Relaxed structures: GaP/AlP on Al0.4375Ga0.5625P(001)

Each layer is strained to the substrate's lattice, and an alloy is one quasirandom cell.

A superlattice of the two layers (Al6Ga6P12), relaxed in r2SCAN:
24
Lattice="3.8516 0 0 0 3.8516 0 0 0 32.7055" pbc="T T T"
Ga 0 0 0.669
P 1.926 0 2.027
Ga 1.926 1.926 3.384
P 0 1.926 4.741
Ga 0 0 6.098
P 1.926 0 7.455
Ga 1.926 1.926 8.812
P 0 1.926 10.169
Ga 0 0 11.526
P 1.926 0 12.882
Ga 1.926 1.926 14.24
P 0 1.926 15.604
Al 0 0 16.966
P 1.926 0 18.333
Al 1.926 1.926 19.701
P 0 1.926 21.069
Al 0 0 22.437
P 1.926 0 23.806
Al 1.926 1.926 25.174
P 0 1.926 26.543
Al 0 0 27.912
P 1.926 0 29.28
Al 1.926 1.926 30.648
P 0 1.926 32.01
